Relaxed point defects in AlCdSnGaAs4 (I-4)

Each is one defect in a periodic cell, named by the atoms that it adds and removes. Nearby atoms may have rearranged, and its site needn't be the most stable one. Unless it was free, the lattice is the bulk crystal's, which may come from another functional.

Cd in place of one Al atom (Al5As24Cd7Ga6Sn6, charge -1), relaxed in r2SCAN:
48
Lattice="2.9436 -8.8307 -5.8557 2.9436 8.8307 -5.8557 8.8307 -2.9436 5.8557" pbc="T T T"
Sn 5.927 -2.949 -8.753
Ga 8.868 -0.039 -8.73
Sn 5.851 2.957 -8.749
As 7.532 -4.429 -7.276
As 4.278 -1.486 -7.296
As 10.217 -1.497 -7.269
As 7.511 1.482 -7.319
As 4.247 4.454 -7.305
Cd 2.95 -8.828 -5.853
Cd 5.899 -5.902 -5.858
Al 2.951 -2.952 -5.854
Cd 5.913 -0.007 -5.884
Al 8.823 2.935 -5.863
Cd 5.873 5.895 -5.854
Al 8.861 -2.95 -5.838
As 4.435 1.62 -4.459
As 7.345 4.26 -4.45
As 7.358 -7.524 -4.396
As 4.402 -4.3 -4.404
As 10.312 -4.277 -4.382
As 7.365 -1.627 -4.412
As 10.274 1.579 -4.449
As 13.182 -1.559 -4.296
As 4.496 7.443 -4.303
Sn 2.951 0.03 -2.976
Ga 11.726 2.927 -2.974
Sn 8.808 5.864 -2.965
Sn 8.833 -5.901 -2.932
Ga 5.875 -2.952 -2.931
Ga 11.751 -2.912 -2.872
Sn 8.82 -0.005 -2.928
Ga 5.885 2.945 -2.945
As 1.402 1.543 -1.559
As 10.374 4.365 -1.562
As 10.46 -7.362 -1.464
As 7.217 -4.431 -1.456
As 4.534 -1.464 -1.474
As 7.192 1.453 -1.462
As 10.4 -1.453 -1.403
Cd 8.867 -8.831 0.013
Cd 8.8 -2.957 0.025
Al 5.87 -0.013 -0.008
Al 11.774 0.03 -0.003
Cd 8.806 2.958 -0.048
As 10.308 -4.57 1.434
As 7.337 -1.322 1.444
As 10.325 1.393 1.416
Ga 8.87 0.033 2.876

Cd in place of one Sn atom (Al6As24Cd7Ga6Sn5, charge -2), relaxed in r2SCAN:
48
Lattice="2.9436 -8.8307 -5.8557 2.9436 8.8307 -5.8557 8.8307 -2.9436 5.8557" pbc="T T T"
Sn 5.875 -2.929 -8.786
Ga 8.799 0.01 -8.733
As 7.505 -4.416 -7.33
As 10.161 -1.497 -7.327
As 4.265 -1.444 -7.326
As 7.528 1.485 -7.312
As 4.261 4.399 -7.297
Al 8.83 -2.948 -5.86
Cd 5.937 0.015 -5.894
Al 8.85 2.877 -5.866
Cd 5.835 5.873 -5.878
Cd 5.873 -5.842 -5.831
Al 3.008 -2.928 -5.834
Al 14.655 -2.943 -5.827
Cd 11.775 -0.05 -5.843
As 7.349 -7.516 -4.408
As 4.414 -4.253 -4.404
As 10.274 -4.293 -4.405
As 7.38 -1.607 -4.402
As 13.248 -1.616 -4.41
As 4.402 1.607 -4.431
As 10.338 1.616 -4.393
As 7.381 4.264 -4.448
As 4.405 7.511 -4.405
Ga 5.879 -2.957 -2.972
Ga 11.789 -2.917 -2.99
Ga 5.894 2.948 -2.962
Cd 2.946 -5.886 -2.929
Sn 8.813 -5.9 -2.923
Sn 2.94 0.007 -2.921
Sn 8.859 0.001 -2.938
Ga 11.807 2.912 -2.872
Sn 8.823 5.866 -2.935
As 4.56 -1.473 -1.45
As 7.221 1.463 -1.464
As 10.443 4.415 -1.472
As 10.431 -7.333 -1.413
As 7.21 -4.426 -1.447
As 10.454 -1.466 -1.449
As 1.324 1.458 -1.418
Cd 8.841 -2.957 -0.008
Al 5.885 0.001 0.003
Al 11.772 0.055 -0.006
Cd 8.832 2.948 -0.004
As 10.316 -4.565 1.458
As 7.357 -1.336 1.453
As 10.277 1.319 1.475
Ga 8.81 0.004 2.975

Cd in place of one Sn atom (Al6As24Cd7Ga6Sn5, charge -1, atomic moments summing to 0.6 μB), relaxed in r2SCAN:
48
Lattice="2.9436 -8.8307 -5.8557 2.9436 8.8307 -5.8557 8.8307 -2.9436 5.8557" pbc="T T T"
Sn 5.87 -2.934 -8.787
Ga 8.807 0.019 -8.767
As 7.498 -4.42 -7.331
As 10.169 -1.484 -7.324
As 4.271 -1.447 -7.317
As 7.525 1.465 -7.297
As 4.26 4.416 -7.272
Al 8.828 -2.946 -5.881
Al 14.655 -2.943 -5.864
Cd 5.929 0.009 -5.877
Al 8.854 2.887 -5.878
Cd 5.849 5.882 -5.867
Cd 5.867 -5.835 -5.836
Al 3.003 -2.937 -5.85
Cd 11.79 -0.052 -5.845
As 7.355 -7.506 -4.416
As 4.407 -4.255 -4.382
As 10.269 -4.288 -4.405
As 7.39 -1.612 -4.399
As 13.263 -1.632 -4.386
As 4.399 1.605 -4.423
As 10.342 1.604 -4.393
As 7.38 4.261 -4.439
As 4.389 7.517 -4.404
Ga 5.882 -2.95 -2.971
Ga 11.78 -2.926 -2.984
Ga 5.892 2.944 -2.961
Cd 2.939 -5.877 -2.921
Sn 8.813 -5.897 -2.924
Sn 2.941 0.008 -2.916
Sn 8.856 0.002 -2.931
Ga 11.81 2.914 -2.888
Sn 8.826 5.87 -2.946
As 7.222 1.468 -1.463
As 10.431 4.402 -1.475
As 10.43 -7.341 -1.418
As 7.219 -4.419 -1.444
As 4.556 -1.476 -1.448
As 10.451 -1.472 -1.446
As 1.327 1.467 -1.421
Cd 8.845 -2.956 -0.001
Al 5.888 0 -0.012
Al 11.767 0.047 -0.006
Cd 8.824 2.947 0
As 10.323 -4.569 1.463
As 7.356 -1.333 1.453
As 10.274 1.323 1.473
Ga 8.813 0.002 2.966

Al in place of one Cd atom (Al7As24Cd5Ga6Sn6, charge +1), relaxed in r2SCAN:
48
Lattice="2.9436 -8.8307 -5.8557 2.9436 8.8307 -5.8557 8.8307 -2.9436 5.8557" pbc="T T T"
Sn 5.925 -2.942 -8.777
Ga 8.816 -0.029 -8.756
Sn 5.848 2.926 -8.773
As 7.517 -4.435 -7.317
As 10.184 -1.466 -7.293
As 4.264 4.415 -7.312
As 4.359 -1.41 -7.23
As 7.412 1.402 -7.227
Cd 5.897 -5.9 -5.862
Al 8.836 -2.933 -5.874
Al 5.885 -0.006 -5.856
Cd 5.883 5.877 -5.863
Al 2.968 -2.933 -5.82
Al 8.806 2.936 -5.839
As 7.288 -1.546 -4.49
As 4.476 1.527 -4.492
As 7.34 -7.507 -4.378
As 4.405 -4.317 -4.398
As 10.291 -4.26 -4.385
As 13.252 -1.621 -4.426
As 10.3 1.616 -4.422
As 7.365 4.284 -4.407
As 4.42 7.498 -4.413
Sn 8.824 -5.888 -2.923
Ga 5.847 -2.939 -2.945
Ga 11.779 -2.912 -2.914
Sn 2.945 -0.031 -2.944
Sn 8.81 0.032 -2.943
Ga 5.917 2.928 -2.946
Ga 11.762 2.953 -2.928
As 10.484 -7.319 -1.46
As 7.176 -4.434 -1.476
As 10.401 -1.466 -1.463
As 1.356 1.465 -1.474
As 4.551 -1.469 -1.448
As 7.21 1.469 -1.433
As 10.443 4.422 -1.446
Cd 8.863 -8.801 -0.014
Cd 8.79 -2.964 -0.014
Al 0.019 0 -0.011
Al 5.87 -0.001 0.023
Al 11.78 -0.013 -0.026
Cd 8.833 2.949 0.013
As 10.293 -4.559 1.433
As 7.356 -1.329 1.446
As 10.336 1.328 1.457
Sn 5.896 -2.938 2.932
Ga 8.839 0.002 2.921

Sn in place of one Cd atom (Al6As24Cd5Ga6Sn7, charge +2), loosely relaxed in r2SCAN:
48
Lattice="2.9436 -8.8307 -5.8557 2.9436 8.8307 -5.8557 8.8307 -2.9436 5.8557" pbc="T T T"
Sn 5.946 -2.975 -8.818
Ga 8.849 -0.06 -8.798
Sn 5.822 2.956 -8.804
As 7.51 -4.439 -7.31
As 4.278 -1.489 -7.32
As 10.191 -1.463 -7.298
As 7.496 1.482 -7.312
As 4.264 4.425 -7.308
Cd 5.895 -5.909 -5.861
Al 8.86 -2.95 -5.902
Sn 5.884 -0.006 -5.867
Cd 5.885 5.874 -5.859
Al 2.937 -2.958 -5.799
Al 8.834 2.964 -5.801
As 7.349 -7.501 -4.39
As 4.412 -4.313 -4.408
As 10.283 -4.269 -4.394
As 7.358 -1.616 -4.407
As 13.25 -1.615 -4.437
As 4.405 1.597 -4.408
As 10.316 1.614 -4.416
As 7.367 4.295 -4.397
As 4.417 7.496 -4.424
Ga 11.749 -2.883 -2.959
Sn 8.823 -5.892 -2.924
Ga 5.815 -2.964 -2.905
Sn 2.909 -0.054 -2.904
Sn 8.839 0.06 -2.91
Ga 5.953 2.953 -2.91
Ga 11.76 2.959 -2.921
As 10.481 -7.324 -1.471
As 7.187 -4.436 -1.47
As 10.399 -1.48 -1.46
As 1.343 1.471 -1.46
As 4.549 -1.466 -1.436
As 7.216 1.469 -1.419
As 10.441 4.42 -1.443
Al 11.755 0.004 -0.053
Cd 8.864 -8.797 -0.023
Cd 8.785 -2.961 -0.005
Al 0.012 -0.002 -0.013
Al 5.878 -0.004 0.029
Cd 8.839 2.954 0.015
As 10.285 -4.557 1.436
As 7.359 -1.33 1.449
As 10.325 1.317 1.449
Sn 5.907 -2.934 2.937
Ga 8.837 -0.006 2.921

Sn in place of one Cd atom (Al6As24Cd5Ga6Sn7, charge +1, atomic moments summing to 0.6 μB), loosely relaxed in r2SCAN:
48
Lattice="2.9436 -8.8307 -5.8557 2.9436 8.8307 -5.8557 8.8307 -2.9436 5.8557" pbc="T T T"
Sn 5.952 -2.971 -8.77
Ga 8.846 -0.059 -8.8
Sn 5.827 2.965 -8.808
As 7.527 -4.47 -7.316
As 4.244 -1.465 -7.325
As 10.175 -1.476 -7.308
As 7.492 1.471 -7.321
As 4.246 4.417 -7.318
Cd 5.888 -5.908 -5.863
Al 8.845 -2.963 -5.903
Sn 5.877 -0.018 -5.873
Cd 5.87 5.859 -5.865
Al 2.928 -2.941 -5.808
Al 8.841 2.949 -5.814
As 7.345 -7.493 -4.381
As 4.411 -4.292 -4.421
As 10.289 -4.255 -4.39
As 7.368 -1.602 -4.407
As 13.252 -1.617 -4.444
As 4.429 1.605 -4.396
As 10.316 1.617 -4.417
As 7.375 4.289 -4.409
As 4.417 7.491 -4.428
Ga 11.754 -2.877 -2.951
Sn 8.832 -5.882 -2.922
Ga 5.831 -2.95 -2.922
Sn 2.927 -0.044 -2.901
Sn 8.852 0.063 -2.859
Ga 5.968 2.957 -2.905
As 10.476 -7.331 -1.47
As 7.183 -4.434 -1.476
As 1.334 1.471 -1.468
As 4.549 -1.477 -1.434
As 10.44 -1.512 -1.448
As 7.18 1.487 -1.411
As 10.435 4.412 -1.446
Cd 8.847 -8.807 -0.027
Cd 8.788 -2.961 -0.009
Al 0.012 -0.01 -0.016
Al 5.863 0.007 0.027
Al 11.763 -0.013 -0.047
Cd 8.829 2.943 0.018
As 7.354 -1.322 1.443
As 10.346 1.323 1.449
As 10.285 -4.548 1.451
Ga 8.814 -5.869 2.928
Sn 5.907 -2.936 2.936
Ga 8.845 0.008 2.909

Sn in place of one Ga atom (Al16As64Cd16Ga15Sn17, charge +1), relaxed in r2SCAN:
128
Lattice="0 -11.7743 -11.7114 -11.7743 0 -11.7114 11.7743 0 -11.7114" pbc="T T T"
As 1.617 -10.305 -30.744
As -1.552 -10.253 -27.914
As 1.556 -7.412 -27.914
As 4.414 -10.161 -27.828
Sn -0.001 -8.83 -26.352
As -4.57 -10.304 -24.877
As 7.224 -10.301 -24.871
As 4.572 -7.358 -24.878
As 1.331 -4.405 -24.874
As 1.429 -10.379 -24.789
As -1.431 -7.283 -24.788
Al 5.896 -11.773 -23.432
Cd -2.989 -8.872 -23.364
Cd -8.833 -8.834 -23.413
Cd 2.991 -8.791 -23.366
Al 0.022 -5.854 -23.399
Cd -2.939 -2.935 -23.409
Cd 2.951 -2.941 -23.404
As 4.437 -10.454 -21.966
As -7.346 -10.443 -21.977
As -1.454 -10.448 -21.962
As 10.318 -10.446 -21.98
As -4.436 -7.208 -21.965
As 1.458 -7.215 -21.963
As 7.35 -7.22 -21.976
As 4.431 -4.558 -21.974
As -1.462 -4.547 -21.965
As 1.46 -1.331 -21.976
Ga 2.941 -11.773 -20.498
Ga 8.833 -11.772 -20.512
Sn -5.885 -8.837 -20.494
Sn 0.001 -8.83 -20.479
Sn 5.885 -8.825 -20.495
Ga -2.94 -5.889 -20.497
Ga 2.951 -5.883 -20.498
Sn -5.887 -2.944 -20.492
Sn 0.006 -2.941 -20.49
As -4.272 -10.304 -19.015
As 1.614 -10.305 -19.012
As 7.492 -10.309 -19.026
As -7.492 -7.353 -19.023
As -1.613 -7.356 -19.011
As 4.274 -7.358 -19.015
As 10.158 -7.358 -19.031
As -4.274 -4.419 -19.018
As 1.611 -4.422 -19.017
As 7.5 -4.417 -19.018
As -1.621 -1.475 -19.024
As 4.277 -1.47 -19.018
Cd 0 -11.772 -17.551
Cd 5.88 -11.772 -17.556
Al -8.798 -8.858 -17.608
Al -2.941 -8.834 -17.573
Al 2.944 -8.83 -17.574
Al 8.799 -8.807 -17.609
Cd -5.878 -5.892 -17.555
Cd 0.004 -5.89 -17.551
Cd 5.885 -5.883 -17.562
Al -2.939 -2.953 -17.577
Al 2.953 -2.954 -17.584
Cd 0.043 -0.047 -17.602
Cd 5.893 -0.005 -17.562
As -1.482 -10.16 -16.117
As 4.401 -10.162 -16.118
As -4.397 -7.501 -16.119
As 1.486 -7.503 -16.117
As 7.363 -7.503 -16.117
As -7.358 -4.263 -16.129
As -1.481 -4.277 -16.118
As 4.406 -4.276 -16.117
As 10.285 -4.257 -16.116
As -4.414 -1.627 -16.13
As 1.492 -1.632 -16.118
As 7.371 -1.613 -16.117
Sn 8.785 -5.844 -14.662
Ga 5.887 -2.943 -14.654
Sn 2.988 -0.043 -14.664
Sn -2.941 -11.773 -14.64
Ga -5.869 -8.832 -14.649
Ga 0.001 -8.831 -14.648
Ga 5.871 -8.83 -14.649
Sn -2.941 -5.887 -14.634
Sn 2.942 -5.888 -14.64
Sn -8.791 -5.845 -14.616
Ga 0.002 -2.958 -14.647
Ga -5.886 -2.944 -14.645
Sn -8.831 0.001 -14.634
Sn -2.983 -0.043 -14.616
As 1.331 -10.3 -13.162
As -1.329 -7.362 -13.164
As 4.551 -7.361 -13.161
As -4.553 -4.41 -13.162
As 1.332 -4.417 -13.159
As -7.219 -1.477 -13.163
As -1.329 -1.482 -13.165
As 10.442 -1.47 -13.16
As 7.205 -4.399 -13.148
As 4.568 -1.488 -13.15
Cd -2.938 -8.829 -11.702
Al -5.877 -5.881 -11.716
Al -0.002 -5.89 -11.723
Al 5.878 -5.891 -11.72
Cd 2.941 -2.952 -11.697
Cd -2.945 -2.947 -11.692
Al -5.893 -0.008 -11.716
Al -0.02 -0.035 -11.687
As 1.46 -7.218 -10.267
As -1.457 -4.559 -10.264
As 4.428 -4.559 -10.26
As -4.426 -1.331 -10.261
As 1.464 -1.342 -10.252
As 7.347 -1.33 -10.261
Sn 0 -8.831 -8.794
Ga -2.949 -5.88 -8.801
Ga 2.941 -5.89 -8.799
Sn -5.886 -2.944 -8.782
Sn -0.006 -2.947 -8.778
Ga -8.823 -0.008 -8.802
Ga -2.949 -0.005 -8.786
As 1.62 -4.413 -7.311
As -1.61 -1.466 -7.302
As 4.274 -1.469 -7.306
Cd -0.041 -5.844 -5.887
Al -2.95 -2.935 -5.872
Al 2.941 -2.937 -5.864
As 1.485 -1.612 -4.406
Ga 0 -2.929 -2.935
Al 0.004 0 -0.012

Ga in place of one Cd atom (Al16As64Cd15Ga17Sn16, charge +1), relaxed in r2SCAN:
128
Lattice="0 -11.7743 -11.7114 -11.7743 0 -11.7114 11.7743 0 -11.7114" pbc="T T T"
As 1.533 -10.37 -30.662
Al 2.922 -8.851 -29.252
As -1.417 -10.24 -27.903
As 4.415 -10.162 -27.829
As 1.48 -7.487 -27.83
Sn 2.939 -11.746 -26.353
Ga 0.032 -8.843 -26.373
As -4.545 -10.3 -24.88
As 1.33 -10.299 -24.862
As 7.216 -10.303 -24.876
As -1.333 -7.381 -24.891
As 4.554 -7.363 -24.874
As 1.327 -4.414 -24.875
Cd -8.829 -8.835 -23.416
Cd -2.943 -8.828 -23.402
Cd 2.95 -8.826 -23.403
Cd 8.823 -8.826 -23.423
Al 0.002 -5.894 -23.436
Cd 2.951 -2.953 -23.421
Cd -2.943 -2.944 -23.416
As 4.429 -10.45 -21.975
As -7.366 -10.446 -21.954
As -1.461 -10.444 -21.972
As 10.311 -10.445 -21.989
As -4.429 -7.213 -21.965
As 1.458 -7.22 -21.972
As 7.345 -7.219 -21.979
As 4.43 -4.561 -21.979
As -1.456 -4.544 -21.965
As 1.465 -1.334 -21.986
Ga 8.84 -11.74 -20.492
Sn -5.887 -8.834 -20.486
Sn 0.001 -8.833 -20.491
Sn 5.879 -8.825 -20.501
Sn 11.738 -8.831 -20.492
Ga -2.939 -5.884 -20.497
Ga 2.955 -5.897 -20.511
Sn 0.035 -2.945 -20.49
Ga 2.933 -0.036 -20.49
As -4.27 -10.304 -19.018
As 1.61 -10.308 -19.017
As 7.483 -10.306 -19.018
As -7.529 -7.388 -19.013
As -1.613 -7.359 -19.016
As 4.277 -7.358 -19.012
As 10.155 -7.343 -19.019
As -4.249 -4.388 -19.014
As 1.617 -4.435 -19.018
As 7.495 -4.42 -19.013
As 4.29 -1.472 -19.015
As -1.536 -1.408 -18.949
Al -2.94 -8.833 -17.573
Al 2.943 -8.837 -17.58
Al 8.847 -8.85 -17.611
Cd -5.888 -5.888 -17.572
Cd 0.004 -5.903 -17.555
Al 2.928 -2.93 -17.61
Ga -0.002 -0.004 -17.563
Cd 5.888 -5.89 -17.543
Al -2.925 -2.927 -17.54
As 1.416 -1.538 -16.192
As -1.483 -10.163 -16.118
As 4.4 -10.161 -16.117
As -4.405 -7.499 -16.126
As 1.488 -7.509 -16.118
As 7.4 -7.529 -16.12
As -7.371 -4.278 -16.125
As -1.482 -4.29 -16.117
As 4.375 -4.251 -16.119
As 10.286 -4.269 -16.118
As -4.417 -1.616 -16.117
As 7.375 -1.617 -16.118
Ga -0.002 -8.835 -14.65
Ga 5.887 -8.836 -14.653
Ga -0.036 -2.933 -14.66
Ga 5.886 -2.941 -14.654
Ga -5.881 -8.822 -14.646
Sn -8.825 -5.882 -14.633
Sn -2.953 -5.894 -14.633
Sn 2.939 -5.89 -14.64
Sn 8.833 -5.887 -14.641
Ga -5.896 -2.954 -14.644
Sn -2.943 -0.032 -14.64
As 1.332 -10.301 -13.163
As -1.329 -7.362 -13.165
As 4.559 -7.362 -13.164
As -4.558 -4.414 -13.16
As 1.33 -4.396 -13.179
As 7.214 -4.414 -13.164
As -7.219 -1.474 -13.164
As 4.541 -1.477 -13.171
As 10.442 -1.477 -13.165
As -1.335 -1.478 -13.149
Al -5.888 -5.89 -11.724
Al -0.002 -5.884 -11.725
Al 5.887 -5.888 -11.719
Cd -2.952 -2.952 -11.691
Cd 2.942 -2.947 -11.691
Al -5.894 -0.003 -11.716
Al -0.002 -0.002 -11.709
Al 5.892 -0.002 -11.718
As 1.457 -7.234 -10.255
As -1.458 -4.56 -10.262
As 4.429 -4.564 -10.256
As -4.429 -1.328 -10.262
As 1.459 -1.332 -10.261
As 7.367 -1.331 -10.244
Ga -2.956 -5.88 -8.801
Ga 2.937 -5.891 -8.787
Sn -5.882 -2.953 -8.789
Sn -0.004 -2.943 -8.781
Sn 5.885 -2.941 -8.777
Ga -2.942 -0.002 -8.792
Ga 2.939 0.001 -8.792
As 1.61 -4.417 -7.307
As -1.612 -1.468 -7.306
As 4.267 -1.472 -7.306
Al -2.944 -2.942 -5.869
Al 2.94 -2.946 -5.863
Cd -0.005 -5.874 -5.846
Cd -5.871 0 -5.842
Cd 0 -0.001 -5.843
Cd 5.871 -0.003 -5.843
As 1.483 -1.615 -4.408
Ga 0.001 -2.943 -2.94
Sn -2.942 0.001 -2.927
Sn 2.941 -0.003 -2.928
Al 0.001 -0.003 -0.02

Sn in place of one Al atom (Al15As64Cd16Ga16Sn17, charge +1), relaxed in r2SCAN:
128
Lattice="0 -11.7743 -11.7114 -11.7743 0 -11.7114 11.7743 0 -11.7114" pbc="T T T"
As 1.61 -10.302 -30.709
As -1.486 -10.157 -27.823
As 4.404 -10.161 -27.827
As 1.483 -7.5 -27.828
Ga 0.002 -8.83 -26.356
Sn 2.943 -11.77 -26.345
Sn -2.943 -5.888 -26.347
As -4.554 -10.297 -24.872
As 1.33 -10.299 -24.871
As 7.205 -10.301 -24.878
As -1.333 -7.362 -24.873
As 4.554 -7.36 -24.871
As 1.329 -4.424 -24.881
Al -5.876 -11.772 -23.431
Cd -8.79 -8.798 -23.367
Cd -2.941 -8.831 -23.408
Cd 2.941 -8.83 -23.413
Al 0 -5.895 -23.434
Cd -2.982 -2.974 -23.369
As -7.333 -10.446 -21.965
As -1.457 -10.444 -21.977
As 4.425 -10.443 -21.977
As -4.426 -7.216 -21.978
As 1.46 -7.216 -21.976
As 7.339 -7.208 -21.97
As -1.455 -4.564 -21.972
As 4.436 -4.564 -21.971
As 10.218 -10.349 -21.891
As 1.556 -1.421 -21.892
Ga -2.941 -11.771 -20.509
Ga -8.792 -11.741 -20.458
Sn -5.88 -8.818 -20.487
Sn -0.003 -8.829 -20.498
Sn 5.882 -8.83 -20.497
Ga -2.95 -5.89 -20.504
Ga 2.944 -5.892 -20.509
Sn -5.893 -2.952 -20.488
Ga -2.983 -0.03 -20.459
Sn -11.755 -8.788 -20.448
Sn -0.019 -2.982 -20.449
As -4.274 -10.304 -19.022
As 1.613 -10.302 -19.026
As 7.49 -10.294 -19.006
As -7.5 -7.352 -19.015
As -1.612 -7.352 -19.023
As 4.276 -7.354 -19.02
As 10.149 -7.339 -19.001
As -4.273 -4.418 -19.017
As 1.624 -4.432 -19.002
As 7.496 -4.418 -19.021
As -1.609 -1.469 -18.997
As 4.284 -1.478 -19.005
Cd -5.887 -11.764 -17.558
Al -8.823 -8.823 -17.566
Al -2.95 -8.82 -17.59
Al 2.943 -8.831 -17.589
Al 8.831 -8.83 -17.565
Cd -11.766 -5.883 -17.553
Cd -5.885 -5.885 -17.555
Cd -0.007 -5.89 -17.552
Cd 5.887 -5.887 -17.556
Al -2.949 -2.95 -17.566
Al 2.945 -2.944 -17.565
Cd -5.886 -0.009 -17.557
Cd 0.001 0.001 -17.531
As -1.486 -10.159 -16.142
As 4.415 -10.15 -16.134
As -4.403 -7.501 -16.12
As 1.492 -7.497 -16.127
As 7.37 -7.497 -16.116
As -7.369 -4.271 -16.12
As -1.481 -4.273 -16.116
As 4.405 -4.276 -16.116
As 10.283 -4.277 -16.128
As -4.402 -1.612 -16.116
As 1.488 -1.616 -16.112
As 7.36 -1.622 -16.134
Sn -2.983 -11.748 -14.682
Ga -5.895 -8.821 -14.654
Ga -0.034 -8.794 -14.691
Ga -11.739 -2.979 -14.691
Ga -5.879 -2.95 -14.653
Sn -8.792 -0.023 -14.682
Ga 5.893 -8.831 -14.647
Sn -8.822 -5.892 -14.647
Sn -2.951 -5.879 -14.646
Sn 2.943 -5.884 -14.635
Ga -0.001 -2.941 -14.644
Ga 5.88 -2.941 -14.648
Sn -2.943 -0.001 -14.634
As 1.415 -10.216 -13.245
As 4.562 -7.358 -13.167
As -1.328 -7.348 -13.169
As -4.553 -4.41 -13.158
As 1.333 -4.41 -13.161
As 7.213 -4.414 -13.167
As 10.361 -1.556 -13.246
As -7.204 -1.47 -13.167
As -1.33 -1.472 -13.16
As 4.554 -1.474 -13.161
Sn 0 -11.772 -11.711
Cd -2.98 -8.786 -11.749
Al -5.887 -5.886 -11.726
Al 0.001 -5.877 -11.722
Al 5.888 -5.887 -11.722
Cd -8.793 -2.985 -11.75
Cd -2.939 -2.942 -11.701
Cd 2.944 -2.941 -11.697
Al 0.001 0.001 -11.721
Al 5.878 -0.001 -11.72
As 1.457 -7.208 -10.259
As -1.459 -4.556 -10.264
As 4.429 -4.557 -10.267
As -4.424 -1.33 -10.264
As 1.459 -1.329 -10.266
As 7.336 -1.326 -10.255
Ga -2.945 -5.879 -8.797
Ga 2.952 -5.881 -8.791
Sn -5.883 -2.941 -8.786
Sn 0.003 -2.942 -8.786
Ga 2.941 -0.001 -8.798
As 1.612 -4.419 -7.311
As -1.614 -1.469 -7.313
As 4.275 -1.467 -7.311
Al 2.953 -2.952 -5.879
Al -2.943 -2.943 -5.878
Cd 0.001 0.001 -5.866
As 1.489 -1.614 -4.432

Al in place of one Sn atom (Al17As64Cd16Ga16Sn15, charge -1), relaxed in r2SCAN:
128
Lattice="0 -11.7743 -11.7114 -11.7743 0 -11.7114 11.7743 0 -11.7114" pbc="T T T"
Ga 2.898 -11.732 -32.187
As 1.536 -10.201 -30.817
Cd -5.886 -11.773 -29.27
Cd 0.043 -11.731 -29.318
Al 2.913 -8.856 -29.322
As -1.481 -10.165 -27.844
As 4.393 -10.155 -27.838
As 1.482 -7.5 -27.845
Sn -2.939 -11.767 -26.356
Ga 0 -8.832 -26.377
Sn 2.937 -5.896 -26.355
As -4.56 -10.303 -24.873
As 1.33 -10.3 -24.878
As 7.228 -10.291 -24.863
As -1.331 -7.364 -24.879
As 4.559 -7.36 -24.873
As 1.333 -4.414 -24.872
Al -5.897 -11.768 -23.423
Al 11.747 -11.747 -23.399
Cd 8.877 -8.875 -23.359
Cd -2.946 -8.829 -23.414
Cd 2.947 -8.835 -23.414
Al -0.002 -5.889 -23.435
Cd -2.944 -2.936 -23.411
Cd 2.941 -2.942 -23.402
As -7.362 -10.439 -21.973
As -1.459 -10.446 -21.976
As 4.432 -10.446 -21.974
As -4.431 -7.217 -21.974
As 1.46 -7.218 -21.975
As 7.363 -7.224 -21.972
As -1.458 -4.556 -21.975
As 4.433 -4.56 -21.973
As 1.458 -1.324 -21.975
As 10.411 -10.382 -21.885
Ga 8.873 -11.733 -20.526
Sn -5.898 -8.831 -20.494
Sn -0.001 -8.831 -20.492
Sn 5.897 -8.831 -20.493
Ga -2.946 -5.885 -20.506
Ga 2.945 -5.886 -20.501
Ga 8.877 -5.931 -20.476
Sn -0.001 -2.933 -20.492
Sn 5.887 -2.944 -20.482
As 10.239 -7.463 -19.106
As -4.278 -10.305 -19.016
As 1.612 -10.306 -19.015
As 7.503 -10.306 -19.015
As -7.505 -7.357 -19.014
As -1.613 -7.356 -19.014
As 4.278 -7.356 -19.015
As -4.275 -4.415 -19.017
As 1.613 -4.414 -19.016
As 7.515 -4.428 -19.026
As -1.609 -1.458 -19.014
As 4.26 -1.459 -19.025
Al -2.944 -8.835 -17.573
Al 2.945 -8.829 -17.573
Al 8.862 -8.81 -17.61
Cd -5.89 -5.891 -17.56
Cd 0.004 -5.885 -17.551
Cd 5.899 -5.885 -17.555
Cd 11.731 -5.935 -17.605
Al -2.937 -2.938 -17.581
Al 2.945 -2.937 -17.574
Cd 5.878 -0.004 -17.555
As -1.483 -10.16 -16.112
As 4.402 -10.162 -16.116
As -4.401 -7.501 -16.117
As 1.486 -7.501 -16.112
As 7.384 -7.509 -16.127
As -7.374 -4.274 -16.118
As -1.486 -4.272 -16.116
As 4.405 -4.273 -16.119
As 10.302 -4.287 -16.128
As -4.401 -1.616 -16.119
As 1.475 -1.602 -16.13
As 7.373 -1.614 -16.119
Sn 2.934 -11.766 -14.627
Ga -5.888 -8.837 -14.649
Ga 0.001 -8.83 -14.632
Ga 5.889 -8.825 -14.65
Sn -2.936 -5.894 -14.628
Sn 2.946 -5.884 -14.631
Sn 8.829 -5.886 -14.644
Ga -5.888 -2.944 -14.647
Ga 0.005 -2.943 -14.649
Ga 5.888 -2.943 -14.648
Sn 2.944 -0.002 -14.644
Sn 8.829 -0.001 -14.631
As 4.547 -7.37 -13.153
As -4.557 -4.415 -13.158
As 1.326 -4.419 -13.155
As 7.219 -4.413 -13.16
As -7.22 -1.473 -13.16
As -1.334 -1.475 -13.163
As 4.556 -1.473 -13.161
As 10.449 -1.467 -13.156
As 1.331 -10.295 -13.142
As -1.332 -7.364 -13.144
Al -5.878 -5.897 -11.712
Al 0.028 -5.915 -11.688
Al 5.881 -5.887 -11.722
Cd 2.947 -2.951 -11.7
Cd -2.941 -2.947 -11.69
Al 0.002 -0.002 -11.724
Al 5.895 -0.001 -11.722
Cd 2.901 -8.785 -11.648
As -1.457 -4.565 -10.264
As 4.418 -4.571 -10.256
As -4.432 -1.329 -10.261
As 1.459 -1.333 -10.262
As 7.358 -1.317 -10.256
As 1.364 -7.28 -10.174
Al 0.001 -8.832 -8.793
Ga 2.901 -5.929 -8.815
Sn 0 -2.955 -8.78
Sn 5.887 -2.943 -8.791
Ga -2.946 -0.002 -8.79
Ga 2.944 -0.002 -8.794
As 1.607 -4.431 -7.303
As -1.613 -1.473 -7.304
As 4.273 -1.474 -7.305
Al -2.943 -2.953 -5.862
Al 2.936 -2.952 -5.869
Cd -0.003 -0.003 -5.839
As 1.487 -1.616 -4.404
Ga -0.006 -2.944 -2.936
